Relaxed structures from a DFT study of these cases:
- C in place of one Si atom in the top plane of the Ru/Si-terminated CsCl-type RuSi(110) surface
- C in place of one Si atom 2.1 Å below the Ru/Si-terminated CsCl-type RuSi(110) surface
- C in place of one Si atom 4.2 Å below the Ru/Si-terminated CsCl-type RuSi(110) surface

They can include metastable forms, forms that only their symmetry keeps from distorting, and reference structures, such as a clean host or a free molecule. Many lattices were held, and may come from another functional. Learned potentials proposed many of the starting structures, and made any amorphous part.

A slab (1 C, 36 Ru and 35 Si atoms), relaxed in rev-vdW-DF2 with the first 24 atoms held:
72
Lattice="8.7915 0 0 -2.9305 8.2887 0 0 0 23.9" pbc="T T F"
Ru 4.396 0 5.5
Si 1.954 0.691 5.5
Ru -0.488 1.381 5.5
Si 5.861 2.072 5.5
Ru 3.419 2.763 5.5
Si 0.977 3.454 5.5
Ru -1.465 4.144 5.5
Si 4.884 4.835 5.5
Ru 2.442 5.526 5.5
Si 0 6.216 5.5
Ru -2.442 6.907 5.5
Si 3.907 7.598 5.5
Si 0 0 7.572
Ru 6.349 0.691 7.572
Si 3.907 1.381 7.572
Ru 1.465 2.072 7.572
Si -0.977 2.763 7.572
Ru 5.373 3.454 7.572
Si 2.93 4.144 7.572
Ru 0.488 4.835 7.572
Si -1.954 5.526 7.572
Ru 4.396 6.216 7.572
Si 1.954 6.907 7.572
Ru -0.489 7.598 7.572
Ru 4.391 0 9.623
Si 1.957 0.693 9.646
Ru -0.484 1.378 9.619
Si 5.863 2.068 9.648
Ru 3.428 2.769 9.629
Si 0.975 3.448 9.648
Ru 7.316 4.139 9.631
Si 4.884 4.836 9.646
Ru 2.434 5.524 9.625
Si -0.001 6.215 9.647
Ru -2.434 6.908 9.631
Si 3.906 7.599 9.645
Ru 6.352 0.695 11.674
Si 3.908 1.383 11.726
Ru 1.472 2.072 11.681
Si -0.974 2.757 11.733
Ru 5.366 3.455 11.721
Si 2.918 4.14 11.717
Ru 0.464 4.83 11.69
Ru 4.392 6.214 11.679
Si 1.962 6.918 11.723
Ru -0.467 7.604 11.707
Si 5.864 8.276 11.718
Si 6.835 5.527 11.751
Ru 4.45 0.03 13.74
Ru -0.471 1.341 13.667
Ru 2.424 5.526 13.688
Ru 6.364 6.85 13.708
Si 5.869 2.083 13.821
Ru 3.371 2.75 13.755
Si 0.962 3.457 13.822
Ru -1.456 4.115 13.762
Si 4.869 4.82 13.837
Si 0.012 6.217 13.833
Si 1.942 0.641 13.864
Si 3.946 7.573 13.861
Ru 6.506 0.778 15.753
Ru 1.295 2.04 15.756
Ru 5.337 3.425 15.774
Ru 0.523 4.841 15.773
Ru 4.302 6.154 15.762
Ru -0.375 7.603 15.763
Si 3.868 1.408 15.914
Si 2.925 4.15 15.928
Si 6.794 5.63 15.903
Si 1.961 6.972 15.918
C -0.419 1.189 15.982
Si -1.094 3.103 16.149

A slab (1 C, 36 Ru and 35 Si atoms), relaxed in rev-vdW-DF2 with the first 24 atoms held:
72
Lattice="8.7915 0 0 -2.9305 8.2887 0 0 0 23.9" pbc="T T F"
Ru 4.396 0 5.5
Si 1.954 0.691 5.5
Ru -0.488 1.381 5.5
Si 5.861 2.072 5.5
Ru 3.419 2.763 5.5
Si 0.977 3.454 5.5
Ru -1.465 4.144 5.5
Si 4.884 4.835 5.5
Ru 2.442 5.526 5.5
Si 0 6.216 5.5
Ru -2.442 6.907 5.5
Si 3.907 7.598 5.5
Si 0 0 7.572
Ru 6.349 0.691 7.572
Si 3.907 1.381 7.572
Ru 1.465 2.072 7.572
Si -0.977 2.763 7.572
Ru 5.373 3.454 7.572
Si 2.93 4.144 7.572
Ru 0.488 4.835 7.572
Si -1.954 5.526 7.572
Ru 4.396 6.216 7.572
Si 1.954 6.907 7.572
Ru -0.489 7.598 7.572
Si 1.955 0.694 9.646
Ru -0.486 1.381 9.627
Si 5.865 2.069 9.634
Ru 3.417 2.761 9.626
Si 0.975 3.455 9.645
Ru -1.456 4.151 9.632
Si 4.88 4.842 9.634
Ru 2.435 5.525 9.622
Si 0 6.217 9.647
Ru -2.443 6.909 9.64
Si 3.902 7.598 9.641
Ru 1.459 8.288 9.629
Si -0.001 0.006 11.719
Ru 6.349 0.688 11.679
Si 3.91 1.37 11.734
Ru 1.464 2.07 11.699
Si -0.968 2.75 11.745
Ru 5.375 3.458 11.666
Si 2.92 4.157 11.722
Ru 0.504 4.845 11.708
Si 6.83 5.544 11.743
Ru 4.364 6.213 11.69
Si 1.954 6.909 11.736
Ru -0.481 7.605 11.716
Ru 8.279 1.402 13.725
Ru 3.43 2.773 13.696
Ru -1.47 4.156 13.709
Ru 6.312 6.886 13.709
Ru 4.442 0.016 13.751
Si 5.843 2.122 13.754
Si 0.97 3.472 13.826
Si 4.887 4.792 13.76
Ru 2.444 5.537 13.798
Si -0.004 6.222 13.832
Si 1.9 0.686 13.852
Si 3.945 7.623 13.851
Ru 1.555 2.141 15.736
Ru 5.37 3.458 15.732
Ru -0.474 7.616 15.733
Ru 6.357 0.71 15.808
Ru 0.385 4.792 15.783
Ru 4.388 6.212 15.811
Si 3.948 1.383 15.865
Si -0.929 2.657 15.912
Si 2.921 4.146 15.906
Si 6.804 5.605 15.875
Si 1.703 6.788 16.068
C 3.331 7.409 16.863

A slab (1 C, 36 Ru and 35 Si atoms), relaxed in rev-vdW-DF2 with the first 24 atoms held:
72
Lattice="8.7915 0 0 -2.9305 8.2887 0 0 0 23.9" pbc="T T F"
Ru 4.396 0 5.5
Si 1.954 0.691 5.5
Ru -0.488 1.381 5.5
Si 5.861 2.072 5.5
Ru 3.419 2.763 5.5
Si 0.977 3.454 5.5
Ru -1.465 4.144 5.5
Si 4.884 4.835 5.5
Ru 2.442 5.526 5.5
Si 0 6.216 5.5
Ru -2.442 6.907 5.5
Si 3.907 7.598 5.5
Si 0 0 7.572
Ru 6.349 0.691 7.572
Si 3.907 1.381 7.572
Ru 1.465 2.072 7.572
Si -0.977 2.763 7.572
Ru 5.373 3.454 7.572
Si 2.93 4.144 7.572
Ru 0.488 4.835 7.572
Si -1.954 5.526 7.572
Ru 4.396 6.216 7.572
Si 1.954 6.907 7.572
Ru -0.489 7.598 7.572
Ru 4.405 0.005 9.625
Si 1.96 0.692 9.643
Ru 8.299 1.377 9.616
Ru 3.426 2.76 9.617
Ru -1.465 4.144 9.618
Si 4.884 4.832 9.646
Ru 2.444 5.524 9.636
Ru 6.338 6.904 9.621
Si 5.855 2.067 9.652
Si 0.983 3.439 9.658
Si -0.006 6.228 9.66
Si 3.909 7.6 9.652
Si 0.054 0.026 11.722
Ru 6.362 0.692 11.693
Ru 1.464 2.099 11.652
Si -0.973 2.757 11.715
Ru 5.369 3.444 11.673
Si 2.936 4.143 11.715
Ru 0.472 4.828 11.689
Si 6.833 5.528 11.715
Ru 4.404 6.221 11.714
Si 1.953 6.908 11.712
Ru -0.479 7.573 11.653
Si 3.843 1.354 11.785
Ru -0.489 1.391 13.731
Ru 3.454 2.801 13.742
Ru 7.294 4.149 13.717
Ru 2.41 5.513 13.716
Ru -2.447 6.924 13.734
Ru 1.507 8.272 13.74
Si 5.868 2.062 13.846
Si 1.014 3.413 13.775
Si 4.865 4.808 13.834
Si -0.003 6.257 13.776
Si 3.861 7.595 13.84
C 1.059 0.366 14.694
Ru 1.432 2.014 15.723
Ru 0.461 4.81 15.729
Ru -0.556 7.585 15.736
Ru 6.355 0.665 15.803
Si 3.89 1.354 15.821
Ru 5.388 3.441 15.799
Ru 4.355 6.197 15.763
Si 7.794 2.756 15.931
Si 2.918 4.118 15.9
Si 6.813 5.496 15.922
Si 1.927 6.907 15.897
Si 5.721 8.179 16.385

A slab (1 C, 36 Ru and 35 Si atoms), relaxed in rev-vdW-DF2 with the first 24 atoms held:
72
Lattice="8.7915 0 0 -2.9305 8.2887 0 0 0 23.9" pbc="T T F"
Ru 4.396 0 5.5
Si 1.954 0.691 5.5
Ru -0.488 1.381 5.5
Si 5.861 2.072 5.5
Ru 3.419 2.763 5.5
Si 0.977 3.454 5.5
Ru -1.465 4.144 5.5
Si 4.884 4.835 5.5
Ru 2.442 5.526 5.5
Si 0 6.216 5.5
Ru -2.442 6.907 5.5
Si 3.907 7.598 5.5
Si 0 0 7.572
Ru 6.349 0.691 7.572
Si 3.907 1.381 7.572
Ru 1.465 2.072 7.572
Si -0.977 2.763 7.572
Ru 5.373 3.454 7.572
Si 2.93 4.144 7.572
Ru 0.488 4.835 7.572
Si -1.954 5.526 7.572
Ru 4.396 6.216 7.572
Si 1.954 6.907 7.572
Ru -0.489 7.598 7.572
Ru 4.429 0.015 9.639
Si 1.951 0.704 9.637
Ru 8.3 1.38 9.609
Ru 3.439 2.766 9.619
Si 4.871 4.838 9.641
Ru 2.425 5.522 9.622
Ru 6.341 6.904 9.616
Si 3.919 7.606 9.646
Si 5.863 2.072 9.652
Si 0.981 3.445 9.656
Ru 7.302 4.137 9.654
Si -0.006 6.228 9.65
Ru 1.469 2.088 11.628
Ru -0.469 7.566 11.625
Si 0.064 0.012 11.746
Ru 6.438 0.725 11.724
Si 2.922 4.116 11.74
Ru 0.472 4.834 11.697
Si 6.828 5.515 11.711
Ru 4.374 6.213 11.667
Si 1.963 6.897 11.709
Si 3.857 1.348 11.755
Si -0.942 2.74 11.75
Ru 5.309 3.422 11.753
Ru 7.321 4.075 13.725
Ru 2.458 5.464 13.719
Ru 6.316 6.827 13.691
Ru 1.576 8.249 13.691
Ru -0.232 1.362 13.808
Si 5.79 2.119 13.822
Ru 3.253 2.592 13.813
Si 0.925 3.585 13.849
Si 4.858 4.892 13.817
Si -0.042 6.356 13.753
Si 3.942 7.67 13.812
C 1.795 1.155 14.319
Ru -0.579 7.906 15.579
Ru 6.399 0.818 15.738
Ru 5.293 3.547 15.736
Ru 0.382 5.082 15.736
Ru 4.318 6.321 15.759
Ru 1.406 2.264 15.884
Si -1.026 2.924 15.93
Si 2.86 4.287 15.938
Si -2.024 5.727 15.936
Si 1.876 7.109 15.937
Si 8.741 0.023 16.041
Si 3.976 1.445 16.018

A slab (1 C, 36 Ru and 35 Si atoms), relaxed in rev-vdW-DF2 with the first 24 atoms held:
72
Lattice="8.7915 0 0 -2.9305 8.2887 0 0 0 23.9" pbc="T T F"
Ru 4.396 0 5.5
Si 1.954 0.691 5.5
Ru -0.488 1.381 5.5
Si 5.861 2.072 5.5
Ru 3.419 2.763 5.5
Si 0.977 3.454 5.5
Ru -1.465 4.144 5.5
Si 4.884 4.835 5.5
Ru 2.442 5.526 5.5
Si 0 6.216 5.5
Ru -2.442 6.907 5.5
Si 3.907 7.598 5.5
Si 0 0 7.572
Ru 6.349 0.691 7.572
Si 3.907 1.381 7.572
Ru 1.465 2.072 7.572
Si -0.977 2.763 7.572
Ru 5.373 3.454 7.572
Si 2.93 4.144 7.572
Ru 0.488 4.835 7.572
Si -1.954 5.526 7.572
Ru 4.396 6.216 7.572
Si 1.954 6.907 7.572
Ru -0.489 7.598 7.572
Si 1.956 0.691 9.642
Ru 8.301 1.386 9.633
Si 5.857 2.081 9.64
Ru 3.435 2.735 9.583
Si 1.042 3.478 9.647
Ru -1.463 4.145 9.621
Ru 2.44 5.554 9.582
Si 0.008 6.214 9.64
Ru -2.44 6.899 9.612
Si 3.911 7.594 9.638
Ru 1.458 8.284 9.633
Si 4.817 4.807 9.71
Ru 6.328 0.684 11.69
Si 3.898 1.435 11.679
Ru 1.453 2.051 11.665
Si 7.758 2.763 11.73
Ru 5.407 3.445 11.701
Ru 0.469 4.842 11.665
Si -1.953 5.522 11.72
Ru 4.421 6.254 11.69
Si 1.983 6.861 11.678
Ru -0.507 7.591 11.69
Si 5.846 8.269 11.72
C 1.913 3.781 12.729
Ru 8.26 1.346 13.729
Ru 3.397 2.739 13.726
Si 4.821 4.824 13.749
Ru 2.411 5.526 13.721
Ru 6.333 6.898 13.746
Ru 1.429 8.275 13.695
Si 1.911 0.671 13.847
Si 5.827 2.059 13.809
Ru 7.281 4.154 13.761
Si 3.866 7.573 13.8
Si -0.04 6.207 13.851
Si 0.719 3.36 14.097
Ru 6.31 0.675 15.747
Ru 5.3 3.444 15.74
Ru 4.341 6.179 15.732
Ru 1.394 2.016 15.85
Ru -0.498 7.594 15.78
Si 3.863 1.383 15.893
Ru 0.423 4.84 15.855
Si 6.778 5.532 15.936
Si 1.923 6.883 15.897
Si 5.812 8.228 15.941
Si 7.719 2.75 16.042
Si 2.872 4.116 15.989

A slab (1 C, 36 Ru and 35 Si atoms), relaxed in rev-vdW-DF2 with the first 24 atoms held:
72
Lattice="8.7915 0 0 -2.9305 8.2887 0 0 0 23.9" pbc="T T F"
Ru 4.396 0 5.5
Si 1.954 0.691 5.5
Ru -0.488 1.381 5.5
Si 5.861 2.072 5.5
Ru 3.419 2.763 5.5
Si 0.977 3.454 5.5
Ru -1.465 4.144 5.5
Si 4.884 4.835 5.5
Ru 2.442 5.526 5.5
Si 0 6.216 5.5
Ru -2.442 6.907 5.5
Si 3.907 7.598 5.5
Si 0 0 7.572
Ru 6.349 0.691 7.572
Si 3.907 1.381 7.572
Ru 1.465 2.072 7.572
Si -0.977 2.763 7.572
Ru 5.373 3.454 7.572
Si 2.93 4.144 7.572
Ru 0.488 4.835 7.572
Si -1.954 5.526 7.572
Ru 4.396 6.216 7.572
Si 1.954 6.907 7.572
Ru -0.489 7.598 7.572
Ru 4.392 0.022 9.608
Si 1.947 0.683 9.629
Ru -0.48 1.39 9.63
Si 5.875 2.072 9.629
Ru 3.4 2.807 9.604
Ru 7.309 4.144 9.622
Ru 2.421 5.587 9.592
Si 0 6.215 9.644
Ru -2.437 6.906 9.622
Si 3.914 7.604 9.645
Si 0.981 3.527 9.678
Si 4.824 4.883 9.679
Ru 6.362 0.707 11.682
Si 4.017 1.088 11.714
Ru 1.444 2.106 11.678
Si 7.806 2.766 11.712
C 3.371 2.871 11.682
Ru 5.356 3.491 11.677
Ru 0.425 4.867 11.712
Si 6.842 5.502 11.722
Ru 4.428 6.28 11.716
Si 2.011 6.758 11.733
Ru -0.495 7.604 11.679
Si -2.906 8.26 11.716
Ru -0.464 1.357 13.694
Ru 3.402 2.79 13.708
Ru 7.285 4.094 13.722
Ru -2.386 6.882 13.732
Ru 1.477 8.276 13.728
Si 1.97 0.659 13.832
Si 5.873 2.041 13.831
Si 0.986 3.499 13.785
Si 4.837 4.853 13.794
Ru 2.431 5.557 13.8
Si 0.003 6.188 13.84
Si 3.939 7.586 13.832
Ru 1.475 2.063 15.725
Ru 5.333 3.425 15.741
Ru 6.365 0.667 15.754
Ru 0.441 4.782 15.766
Ru 4.458 6.209 15.768
Ru -0.435 7.586 15.773
Si 3.914 1.363 15.908
Si 7.802 2.73 15.926
Si 2.923 4.15 15.927
Si 6.843 5.498 15.933
Si 1.992 6.812 15.917
Si -2.898 8.281 15.932
